Relaxed structures from a DFT study of Cl substituting for Co at the coincidence interface of Si-terminated CoSi2(111) with bcc Ta(110)

They can include metastable forms and reference structures, such as a clean host or a free molecule. Learned potentials proposed many of the starting structures, and made any amorphous part.

A periodic cell (ClCo39Si80Ta64), relaxed in r2SCAN with the first 46 atoms held:
184
Lattice="-7.5171 6.51 0 -11.2757 -6.51 0 -0.9638 0.3663 21.6601" pbc="T T T"
Co -14.222 -3.535 0.444
Co -8.584 -0.28 0.444
Si -12.315 -4.67 0.644
Si -6.677 -1.415 0.644
Si -8.768 -4.629 0.677
Si -3.13 -1.374 0.677
Si -12.531 1.862 0.696
Si -6.893 5.117 0.696
Si -10.67 -1.389 0.8
Si -14.338 -1.29 0.833
Si -5.032 1.866 0.8
Si -8.7 1.965 0.833
Ta -9.664 -2.753 18.799
Ta -4.026 0.502 18.799
Ta -12.078 1.443 18.819
Ta -6.44 4.698 18.819
Ta -12.563 -4.245 18.931
Ta -6.924 -0.99 18.931
Ta -17.401 0.978 18.903
Ta -14.606 2.638 18.903
Ta -11.763 4.233 18.903
Ta -8.968 5.893 18.903
Ta -15.198 -3.142 18.991
Ta -12.2 -1.425 18.959
Ta -14.822 -0.315 18.952
Ta -9.559 0.113 18.991
Ta -6.562 1.83 18.959
Ta -9.183 2.94 18.952
Si -11.538 -5.493 20.914
Si -13.61 -2.161 20.919
Si -5.9 -2.238 20.914
Si -7.972 1.094 20.919
Si -15.421 1.192 20.938
Si -9.783 4.447 20.938
Si -9.727 -1.806 21.067
Si -11.273 0.977 21.098
Si -4.089 1.449 21.067
Si -5.635 4.232 21.098
Co -11.519 -3.186 21.329
Co -5.881 0.069 21.329
Co -7.893 -3.146 21.434
Co -13.409 0.112 21.387
Co -2.255 0.109 21.434
Co -7.771 3.367 21.387
Co -17.198 -0.037 21.517
Co -11.56 3.218 21.517
Si -10.695 -3.481 2.181
Si -6.973 -3.493 2.162
Si -16.355 -0.26 2.222
Si -12.596 -0.219 2.225
Si -5.053 -0.225 2.179
Si -1.331 -0.236 2.166
Si -10.72 3.012 2.207
Si -6.959 3.035 2.228
Si -14.604 -3.418 2.564
Si -8.976 -0.156 2.559
Co -7.006 -1.256 2.844
Co -8.858 -4.575 2.933
Co -12.641 -4.513 2.858
Co -3.216 -1.31 2.941
Co -12.631 1.945 2.951
Co -7.002 5.192 2.967
Co -14.487 -1.254 3.106
Co -10.806 -1.335 3.06
Co -5.155 1.917 3.051
Co -8.867 2.021 3.091
Si -10.76 -5.652 3.7
Si -8.854 -2.412 3.729
Si -5.126 -2.385 3.681
Si -3.218 0.842 3.752
Si -14.504 0.901 3.802
Si -7.008 0.883 3.821
Si -8.879 4.16 3.843
Si -5.156 4.153 3.847
Si -12.64 -2.382 3.873
Si -10.793 0.903 3.85
Si -12.65 -4.563 5.209
Si -8.867 -4.582 5.235
Si -7.016 -1.269 5.196
Si -10.805 -1.27 5.342
Si -3.254 -1.299 5.251
Si -12.671 1.933 5.265
Si -5.171 1.977 5.335
Si -7.043 5.169 5.298
Si -14.537 -1.287 5.379
Si -8.929 1.994 5.357
Co -10.799 -5.683 5.983
Co -5.172 -2.407 5.955
Co -8.859 -2.341 5.998
Co -3.226 0.908 6.039
Co -14.535 0.882 6.12
Co -7.074 0.888 6.096
Co -12.66 -2.427 6.203
Co -10.802 0.889 6.162
Co -8.941 4.142 6.194
Co -5.158 4.14 6.15
Si -10.688 -3.511 6.54
Si -5.14 -0.208 6.631
Si -7.074 -3.454 6.813
Si -10.846 3.059 6.849
Si -14.585 -3.438 6.898
Si -16.456 -0.186 6.856
Si -12.677 -0.215 6.913
Si -8.92 -0.197 6.884
Si -1.397 -0.197 6.872
Si -7.031 3.047 6.927
Si -5.318 -2.405 8.181
Si -3.24 0.998 8.248
Si -10.876 -5.664 8.272
Si -8.939 -2.305 8.266
Si -12.892 -2.31 8.438
Si -14.647 0.924 8.356
Si -10.83 0.898 8.402
Si -7.114 0.881 8.353
Si -8.86 4.158 8.435
Si -5.168 4.173 8.415
Co -10.973 -3.432 8.685
Co -5.211 -0.287 8.821
Co -16.505 -0.065 9.235
Co -7.149 -3.405 9.286
Co -12.635 -0.221 9.311
Co -6.955 2.998 9.338
Co -14.66 -3.405 9.43
Co -8.987 -0.152 9.385
Co -1.428 -0.226 9.376
Si -9.245 -4.324 9.662
Si -10.798 -1.529 9.696
Si -5.153 1.68 9.743
Si -12.878 1.883 9.737
Si -14.63 -1.088 9.847
Si -8.992 2.104 9.751
Si -6.948 5.19 9.847
Si -12.551 -4.431 9.857
Si -6.918 -1.175 9.863
Si -3.485 -0.511 10
Cl -11.298 3.624 10.483
Ta -10.936 -3.457 11.777
Ta -13.575 -2.331 11.831
Ta -8.298 -1.921 11.833
Ta -18.81 0.231 11.827
Ta -7.921 0.92 11.814
Ta -16.24 -1.071 11.876
Ta -5.36 -0.197 11.859
Ta -13.369 0.496 11.918
Ta -2.623 1.395 11.882
Ta -15.921 1.71 11.928
Ta -13.253 3.394 11.917
Ta -7.754 3.794 11.888
Ta -10.807 -0.629 11.982
Ta -5.191 2.672 11.994
Ta -10.439 2.116 12.067
Ta -10.251 5.067 12.139
Ta -12.453 -4.296 14.206
Ta -9.647 -2.694 14.215
Ta -12.237 -1.479 14.247
Ta -6.84 -1.072 14.22
Ta -17.397 0.963 14.207
Ta -14.585 2.589 14.25
Ta -6.344 4.622 14.248
Ta -15.026 -3.084 14.272
Ta -14.821 -0.267 14.253
Ta -9.386 0.146 14.273
Ta -4.007 0.588 14.256
Ta -11.992 1.356 14.287
Ta -6.593 1.77 14.252
Ta -9.152 3.003 14.307
Ta -11.781 4.222 14.312
Ta -8.887 5.901 14.3
Ta -11.093 -3.498 16.529
Ta -8.25 -1.869 16.546
Ta -5.458 -0.252 16.543
Ta -16.007 1.793 16.543
Ta -13.661 -2.279 16.601
Ta -16.229 -1.06 16.566
Ta -10.846 -0.66 16.577
Ta -18.806 0.176 16.552
Ta -13.439 0.547 16.564
Ta -8.02 0.965 16.604
Ta -2.604 1.394 16.562
Ta -10.593 2.197 16.588
Ta -5.202 2.598 16.575
Ta -13.189 3.414 16.556
Ta -7.787 3.807 16.565
Ta -10.363 5.054 16.575

A periodic cell (ClCo39Si80Ta64), relaxed in r2SCAN with the first 46 atoms held:
184
Lattice="-7.5171 6.51 0 -11.2757 -6.51 0 -0.9638 0.3663 21.6601" pbc="T T T"
Co -14.222 -3.535 0.444
Co -8.584 -0.28 0.444
Si -12.315 -4.67 0.644
Si -6.677 -1.415 0.644
Si -8.768 -4.629 0.677
Si -3.13 -1.374 0.677
Si -12.531 1.862 0.696
Si -6.893 5.117 0.696
Si -10.67 -1.389 0.8
Si -14.338 -1.29 0.833
Si -5.032 1.866 0.8
Si -8.7 1.965 0.833
Ta -9.664 -2.753 18.799
Ta -4.026 0.502 18.799
Ta -12.078 1.443 18.819
Ta -6.44 4.698 18.819
Ta -12.563 -4.245 18.931
Ta -6.924 -0.99 18.931
Ta -17.401 0.978 18.903
Ta -14.606 2.638 18.903
Ta -11.763 4.233 18.903
Ta -8.968 5.893 18.903
Ta -15.198 -3.142 18.991
Ta -12.2 -1.425 18.959
Ta -14.822 -0.315 18.952
Ta -9.559 0.113 18.991
Ta -6.562 1.83 18.959
Ta -9.183 2.94 18.952
Si -11.538 -5.493 20.914
Si -13.61 -2.161 20.919
Si -5.9 -2.238 20.914
Si -7.972 1.094 20.919
Si -15.421 1.192 20.938
Si -9.783 4.447 20.938
Si -9.727 -1.806 21.067
Si -11.273 0.977 21.098
Si -4.089 1.449 21.067
Si -5.635 4.232 21.098
Co -11.519 -3.186 21.329
Co -5.881 0.069 21.329
Co -7.893 -3.146 21.434
Co -13.409 0.112 21.387
Co -2.255 0.109 21.434
Co -7.771 3.367 21.387
Co -17.198 -0.037 21.517
Co -11.56 3.218 21.517
Si -10.686 -3.486 2.18
Si -6.958 -3.488 2.164
Si -16.341 -0.244 2.21
Si -12.583 -0.21 2.227
Si -5.043 -0.227 2.18
Si -1.324 -0.238 2.166
Si -10.707 3.013 2.214
Si -6.942 3.036 2.224
Si -14.589 -3.415 2.563
Si -8.953 -0.161 2.563
Co -8.843 -4.571 2.939
Co -12.631 -4.521 2.87
Co -6.99 -1.259 2.859
Co -6.977 5.203 2.949
Co -10.783 -1.339 3.045
Co -3.208 -1.309 2.955
Co -12.618 1.96 2.966
Co -14.479 -1.235 3.089
Co -5.139 1.92 3.06
Co -8.845 2.015 3.087
Si -10.742 -5.646 3.703
Si -8.848 -2.416 3.743
Si -5.107 -2.384 3.734
Si -12.626 -2.373 3.832
Si -3.205 0.845 3.787
Si -14.486 0.916 3.821
Si -10.778 0.902 3.837
Si -6.988 0.884 3.843
Si -8.843 4.165 3.803
Si -5.132 4.169 3.829
Si -12.627 -4.544 5.22
Si -7.013 -1.295 5.195
Si -8.854 -4.568 5.251
Si -10.78 -1.281 5.322
Si -3.195 -1.313 5.258
Si -12.634 1.958 5.289
Si -5.129 2.013 5.328
Si -6.987 5.21 5.263
Si -14.517 -1.243 5.357
Si -8.881 1.986 5.351
Co -10.761 -5.655 5.99
Co -8.832 -2.352 6.029
Co -12.661 -2.377 6.116
Co -5.146 -2.368 6.069
Co -14.505 0.906 6.147
Co -10.763 0.879 6.138
Co -7.017 0.859 6.15
Co -3.211 0.901 6.129
Co -8.864 4.162 6.122
Co -5.118 4.158 6.134
Si -5.104 -0.202 6.484
Si -10.715 -3.472 6.607
Si -7.053 -3.465 6.84
Si -1.316 -0.211 6.831
Si -10.741 3.056 6.821
Si -14.534 -3.403 6.868
Si -16.404 -0.166 6.862
Si -12.642 -0.197 6.91
Si -8.925 -0.232 6.851
Si -6.99 3.087 6.85
Si -12.72 3.807 8.247
Si -10.791 -5.655 8.276
Si -8.862 -2.327 8.303
Si -7.362 1.037 8.301
Si -2.893 1.102 8.304
Si -12.749 -2.323 8.367
Si -14.513 0.933 8.421
Si -10.766 0.882 8.409
Si -8.863 4.178 8.373
Si -5.116 4.199 8.391
Co -10.84 -3.453 8.779
Cl -5.144 -0.175 8.999
Co -16.43 -0.094 9.239
Co -6.977 3.007 9.238
Co -10.837 3.172 9.174
Co -12.599 -0.233 9.313
Co -14.557 -3.459 9.367
Co -7.019 -3.403 9.365
Co -8.894 -0.168 9.376
Co -1.391 -0.179 9.357
Si -9.112 -4.363 9.689
Si -10.741 -1.515 9.716
Si -3.273 -1.22 9.711
Si -5.12 1.951 9.737
Si -14.572 -1.149 9.844
Si -6.93 5.19 9.833
Si -12.459 -4.406 9.912
Si -12.562 1.904 9.9
Si -8.989 2.14 9.874
Si -7.024 -1.244 10.067
Ta -10.94 -3.468 11.811
Ta -18.837 0.204 11.838
Ta -2.67 1.32 11.833
Ta -13.589 -2.379 11.861
Ta -16.253 -1.079 11.882
Ta -5.335 -0.217 11.91
Ta -13.429 0.5 11.903
Ta -7.944 0.899 11.86
Ta -10.62 2.204 11.924
Ta -13.214 3.476 11.852
Ta -7.78 3.785 11.897
Ta -8.38 -1.953 11.971
Ta -10.873 -0.574 11.989
Ta -15.946 1.696 12.007
Ta -5.223 2.643 12.049
Ta -10.326 4.979 12.064
Ta -12.484 -4.326 14.202
Ta -9.662 -2.692 14.247
Ta -6.851 -1.069 14.243
Ta -4.024 0.562 14.244
Ta -17.427 0.951 14.242
Ta -15.04 -3.098 14.275
Ta -12.262 -1.48 14.253
Ta -14.841 -0.274 14.265
Ta -9.421 0.164 14.278
Ta -12.019 1.359 14.262
Ta -6.635 1.769 14.273
Ta -14.584 2.596 14.266
Ta -9.196 2.994 14.271
Ta -11.799 4.199 14.264
Ta -6.377 4.618 14.254
Ta -8.934 5.869 14.261
Ta -11.112 -3.511 16.538
Ta -18.827 0.164 16.544
Ta -13.673 -2.285 16.597
Ta -8.257 -1.871 16.565
Ta -16.245 -1.059 16.574
Ta -10.859 -0.661 16.579
Ta -5.465 -0.252 16.55
Ta -13.448 0.547 16.561
Ta -8.038 0.969 16.608
Ta -2.613 1.384 16.553
Ta -16.018 1.787 16.558
Ta -10.605 2.196 16.573
Ta -5.212 2.595 16.578
Ta -13.193 3.415 16.556
Ta -7.802 3.802 16.561
Ta -10.373 5.046 16.557

A slab (ClCo39Si80Ta64), relaxed in r2SCAN with the first 46 atoms held:
184
Lattice="-7.5171 6.51 0 -11.2757 -6.51 0 0 0 32.52" pbc="T T F"
Ta -9.664 -2.753 13.342
Ta -4.026 0.502 13.342
Ta -9.884 -5.532 13.446
Ta -7.089 -3.872 13.446
Ta -4.246 -2.277 13.446
Ta -1.451 -0.617 13.446
Ta -12.078 1.443 13.362
Ta -6.44 4.698 13.362
Ta -12.563 -4.245 13.474
Ta -12.2 -1.425 13.501
Ta -6.924 -0.99 13.474
Ta -14.822 -0.315 13.495
Ta -9.559 0.113 13.534
Ta -6.562 1.83 13.501
Ta -9.183 2.94 13.495
Ta -3.922 3.368 13.534
Si -11.538 -5.493 15.456
Si -13.61 -2.161 15.462
Si -5.9 -2.238 15.456
Si -7.972 1.094 15.462
Si -15.421 1.192 15.481
Si -9.783 4.447 15.481
Si -9.727 -1.806 15.61
Si -11.273 0.977 15.641
Si -4.089 1.449 15.61
Si -5.635 4.232 15.641
Co -11.519 -3.186 15.871
Co -13.409 0.112 15.93
Co -5.881 0.069 15.871
Co -7.771 3.367 15.93
Co -7.893 -3.146 15.977
Co -2.255 0.109 15.977
Co -17.198 -0.037 16.06
Co -11.56 3.218 16.06
Co -9.548 0.086 16.647
Co -3.91 3.341 16.647
Si -13.279 -4.304 16.847
Si -7.641 -1.049 16.847
Si -9.732 -4.263 16.88
Si -4.094 -1.008 16.88
Si -13.495 2.228 16.899
Si -7.856 5.483 16.899
Si -11.634 -1.023 17.003
Si -15.302 -0.924 17.036
Si -5.996 2.232 17.003
Si -9.663 2.331 17.036
Cl -1.674 -0.276 4.636
Ta -11.24 -6.292 6.443
Ta -2.949 -1.509 6.446
Ta -8.501 -4.716 6.504
Ta -11.089 -3.464 6.521
Ta -5.688 -3.094 6.506
Ta -13.675 -2.247 6.504
Ta -8.267 -1.858 6.512
Ta -16.256 -1.042 6.501
Ta -10.852 -0.644 6.519
Ta -5.468 -0.219 6.523
Ta -13.432 0.585 6.513
Ta -8.041 0.964 6.508
Ta -2.658 1.453 6.46
Ta -10.628 2.195 6.505
Ta -5.217 2.622 6.491
Ta -7.789 3.775 6.509
Ta -12.509 -4.298 8.743
Ta -1.46 -0.641 8.686
Ta -4.044 0.588 8.741
Ta -6.394 4.641 8.744
Ta -9.905 -5.521 8.771
Ta -7.095 -3.901 8.762
Ta -15.091 -3.077 8.762
Ta -9.683 -2.673 8.77
Ta -4.288 -2.279 8.774
Ta -12.268 -1.457 8.779
Ta -6.862 -1.051 8.778
Ta -14.852 -0.241 8.777
Ta -9.445 0.17 8.784
Ta -12.029 1.385 8.775
Ta -6.627 1.794 8.76
Ta -9.214 3.016 8.754
Ta -11.327 -6.345 11.07
Ta -8.505 -4.711 11.085
Ta -11.122 -3.502 11.078
Ta -5.682 -3.084 11.087
Ta -13.691 -2.277 11.134
Ta -8.265 -1.861 11.098
Ta -2.858 -1.45 11.069
Ta -16.258 -1.048 11.098
Ta -10.863 -0.646 11.11
Ta -5.467 -0.235 11.077
Ta -13.449 0.556 11.095
Ta -8.04 0.982 11.14
Ta -2.625 1.389 11.078
Ta -10.605 2.215 11.099
Ta -5.223 2.609 11.105
Ta -7.811 3.816 11.078
Si -11.635 -3.128 18.398
Si -7.91 -3.133 18.382
Si -17.289 0.11 18.428
Si -13.525 0.142 18.44
Si -5.991 0.125 18.396
Si -2.265 0.12 18.375
Si -11.65 3.371 18.427
Si -7.885 3.394 18.444
Si -9.877 0.19 18.776
Si -4.237 3.432 18.777
Co -13.561 -4.183 19.091
Co -4.148 -0.959 19.149
Co -7.926 -0.921 19.082
Co -9.797 -4.218 19.154
Co -13.56 2.316 19.163
Co -7.92 5.567 19.167
Co -11.719 -0.984 19.254
Co -15.414 -0.892 19.292
Co -6.077 2.264 19.265
Co -9.779 2.375 19.305
Si -6.048 -2.025 19.946
Si -11.686 -5.287 19.963
Si -9.785 -2.064 19.978
Si -13.554 -2.043 20.047
Si -4.146 1.188 20.001
Si -15.432 1.268 19.992
Si -11.715 1.251 20.026
Si -9.789 4.526 20.024
Si -6.075 4.503 20.03
Si -7.921 1.215 20.05
Si -13.552 -4.198 21.468
Si -9.808 -4.209 21.498
Si -7.918 -0.943 21.476
Si -4.161 -0.939 21.477
Si -13.564 2.32 21.511
Si -7.921 5.568 21.499
Si -11.69 -0.951 21.56
Si -15.442 -0.941 21.583
Si -9.804 2.344 21.599
Si -6.04 2.291 21.573
Co -6.039 -2.009 22.238
Co -11.698 -5.285 22.271
Co -13.566 -2.052 22.317
Co -9.788 -2.035 22.257
Co -15.44 1.239 22.284
Co -11.689 1.226 22.302
Co -7.933 1.211 22.318
Co -4.13 1.217 22.305
Co -9.807 4.533 22.332
Co -6.055 4.473 22.306
Si -11.664 -3.108 23.067
Si -7.917 -3.104 23.051
Si -13.567 0.141 23.069
Si -9.812 0.124 23.083
Si -6.047 0.149 23.068
Si -17.318 0.153 23.058
Si -2.276 0.161 23.081
Si -11.696 3.396 23.066
Si -7.933 3.386 23.081
Si -4.175 3.394 23.087
Si -11.708 -5.302 24.577
Si -13.569 -2.02 24.6
Si -9.807 -2.048 24.568
Si -6.048 -2.022 24.554
Si -15.446 1.224 24.589
Si -11.684 1.227 24.605
Si -7.932 1.222 24.612
Si -4.138 1.215 24.593
Si -9.817 4.534 24.61
Si -6.035 4.467 24.598
Co -7.9 -3.103 25.331
Co -13.57 0.146 25.349
Co -11.678 -3.17 25.361
Co -9.808 0.101 25.368
Co -17.355 0.158 25.352
Co -6.012 0.18 25.364
Co -4.179 3.346 25.384
Co -11.647 3.418 25.362
Co -7.994 3.425 25.376
Si -9.747 -4.174 25.995
Si -13.561 -4.061 26.042
Si -15.456 -0.952 26.008
Si -11.692 -0.977 26.009
Si -4.29 -1.006 26.019
Si -7.901 -0.941 26.013
Si -9.818 2.241 26.016
Si -13.544 2.326 25.998
Si -6.122 2.349 26.014
Si -7.817 5.511 26.016

A slab (ClCo39Si80Ta64), relaxed in r2SCAN with the first 46 atoms held:
184
Lattice="-7.5171 6.51 0 -11.2757 -6.51 0 0 0 32.52" pbc="T T F"
Ta -9.664 -2.753 13.342
Ta -4.026 0.502 13.342
Ta -9.884 -5.532 13.446
Ta -7.089 -3.872 13.446
Ta -4.246 -2.277 13.446
Ta -1.451 -0.617 13.446
Ta -12.078 1.443 13.362
Ta -6.44 4.698 13.362
Ta -12.563 -4.245 13.474
Ta -12.2 -1.425 13.501
Ta -6.924 -0.99 13.474
Ta -14.822 -0.315 13.495
Ta -9.559 0.113 13.534
Ta -6.562 1.83 13.501
Ta -9.183 2.94 13.495
Ta -3.922 3.368 13.534
Si -11.538 -5.493 15.456
Si -13.61 -2.161 15.462
Si -5.9 -2.238 15.456
Si -7.972 1.094 15.462
Si -15.421 1.192 15.481
Si -9.783 4.447 15.481
Si -9.727 -1.806 15.61
Si -11.273 0.977 15.641
Si -4.089 1.449 15.61
Si -5.635 4.232 15.641
Co -11.519 -3.186 15.871
Co -13.409 0.112 15.93
Co -5.881 0.069 15.871
Co -7.771 3.367 15.93
Co -7.893 -3.146 15.977
Co -2.255 0.109 15.977
Co -17.198 -0.037 16.06
Co -11.56 3.218 16.06
Co -9.548 0.086 16.647
Co -3.91 3.341 16.647
Si -13.279 -4.304 16.847
Si -7.641 -1.049 16.847
Si -9.732 -4.263 16.88
Si -4.094 -1.008 16.88
Si -13.495 2.228 16.899
Si -7.856 5.483 16.899
Si -11.634 -1.023 17.003
Si -15.302 -0.924 17.036
Si -5.996 2.232 17.003
Si -9.663 2.331 17.036
Ta -11.328 -6.341 6.5
Ta -8.504 -4.713 6.5
Ta -11.088 -3.485 6.502
Ta -5.69 -3.085 6.5
Ta -13.674 -2.271 6.511
Ta -8.273 -1.862 6.5
Ta -2.866 -1.458 6.5
Ta -16.259 -1.054 6.503
Ta -10.856 -0.642 6.509
Ta -5.451 -0.23 6.502
Ta -13.435 0.574 6.503
Ta -8.036 0.984 6.51
Ta -2.635 1.392 6.5
Ta -10.621 2.201 6.503
Ta -5.218 2.613 6.51
Ta -7.797 3.829 6.503
Ta -9.916 -5.527 8.751
Ta -12.503 -4.304 8.758
Ta -7.096 -3.9 8.752
Ta -15.084 -3.084 8.772
Ta -9.684 -2.675 8.755
Ta -4.278 -2.272 8.751
Ta -12.268 -1.459 8.771
Ta -6.865 -1.049 8.758
Ta -1.458 -0.645 8.752
Ta -14.851 -0.242 8.763
Ta -9.447 0.17 8.772
Ta -4.046 0.58 8.755
Ta -12.029 1.385 8.759
Ta -6.63 1.796 8.771
Ta -9.213 3.013 8.763
Ta -6.391 4.64 8.759
Ta -11.319 -6.34 11.082
Ta -8.505 -4.711 11.08
Ta -11.115 -3.497 11.081
Ta -5.681 -3.085 11.081
Ta -13.685 -2.274 11.136
Ta -8.262 -1.864 11.09
Ta -2.867 -1.456 11.079
Ta -16.25 -1.046 11.1
Ta -10.862 -0.647 11.105
Ta -5.476 -0.241 11.081
Ta -13.451 0.559 11.088
Ta -8.047 0.981 11.135
Ta -2.624 1.391 11.09
Ta -10.612 2.209 11.1
Ta -5.224 2.608 11.105
Ta -7.814 3.815 11.088
Si -11.636 -3.129 18.399
Si -7.912 -3.134 18.383
Si -17.289 0.11 18.429
Si -13.525 0.141 18.44
Si -5.99 0.125 18.393
Si -2.265 0.12 18.375
Si -11.65 3.37 18.425
Si -7.885 3.395 18.445
Si -9.877 0.191 18.776
Si -4.237 3.431 18.778
Co -13.56 -4.183 19.092
Co -4.149 -0.96 19.148
Co -7.927 -0.921 19.083
Co -9.799 -4.218 19.158
Co -13.562 2.316 19.163
Co -7.919 5.568 19.168
Co -11.719 -0.984 19.253
Co -15.414 -0.893 19.291
Co -6.077 2.263 19.264
Co -9.778 2.376 19.303
Si -6.05 -2.025 19.938
Si -11.687 -5.288 19.973
Si -9.787 -2.064 19.98
Si -13.555 -2.043 20.045
Si -7.921 1.217 20.049
Si -4.145 1.188 20.001
Si -15.434 1.267 19.992
Si -11.715 1.251 20.022
Si -9.789 4.527 20.026
Si -6.074 4.502 20.03
Si -13.551 -4.199 21.469
Si -9.815 -4.21 21.505
Si -7.924 -0.941 21.478
Si -4.161 -0.941 21.475
Si -13.567 2.317 21.511
Si -7.919 5.568 21.5
Si -15.442 -0.941 21.583
Si -11.691 -0.949 21.559
Si -9.805 2.347 21.596
Si -6.04 2.29 21.572
Co -6.043 -2.011 22.229
Co -11.704 -5.289 22.288
Co -13.564 -2.05 22.313
Co -9.793 -2.034 22.261
Co -15.445 1.238 22.284
Co -11.69 1.228 22.296
Co -7.936 1.213 22.317
Co -4.128 1.215 22.302
Co -9.803 4.535 22.332
Co -6.053 4.471 22.307
Si -11.667 -3.108 23.076
Si -7.921 -3.105 23.05
Si -17.319 0.149 23.066
Si -13.567 0.143 23.066
Si -9.816 0.128 23.084
Si -6.042 0.147 23.053
Si -2.281 0.158 23.101
Si -11.695 3.404 23.052
Si -7.932 3.386 23.082
Si -4.169 3.391 23.085
Si -11.707 -5.301 24.596
Si -13.565 -2.007 24.593
Si -9.81 -2.04 24.574
Si -6.062 -2.028 24.552
Si -15.448 1.226 24.59
Si -11.687 1.241 24.6
Si -7.93 1.221 24.613
Si -4.143 1.212 24.59
Si -9.813 4.527 24.607
Si -6.022 4.462 24.597
Co -7.91 -3.103 25.33
Co -13.571 0.157 25.347
Co -6.001 0.154 25.338
Co -11.661 3.451 25.337
Co -11.677 -3.163 25.375
Co -9.812 0.113 25.37
Co -17.349 0.157 25.362
Co -4.171 3.344 25.382
Co -7.985 3.418 25.376
Si -9.751 -4.176 26.004
Si -15.449 -0.955 26.013
Si -11.697 -0.965 26.015
Si -7.894 -0.932 26.014
Si -13.532 2.339 25.998
Si -9.834 2.263 26.009
Si -6.11 2.327 26.011
Si -7.782 5.485 26.033
Si -13.561 -4.014 26.065
Si -4.224 -0.963 26.079
Cl -3.257 -0.402 27.854
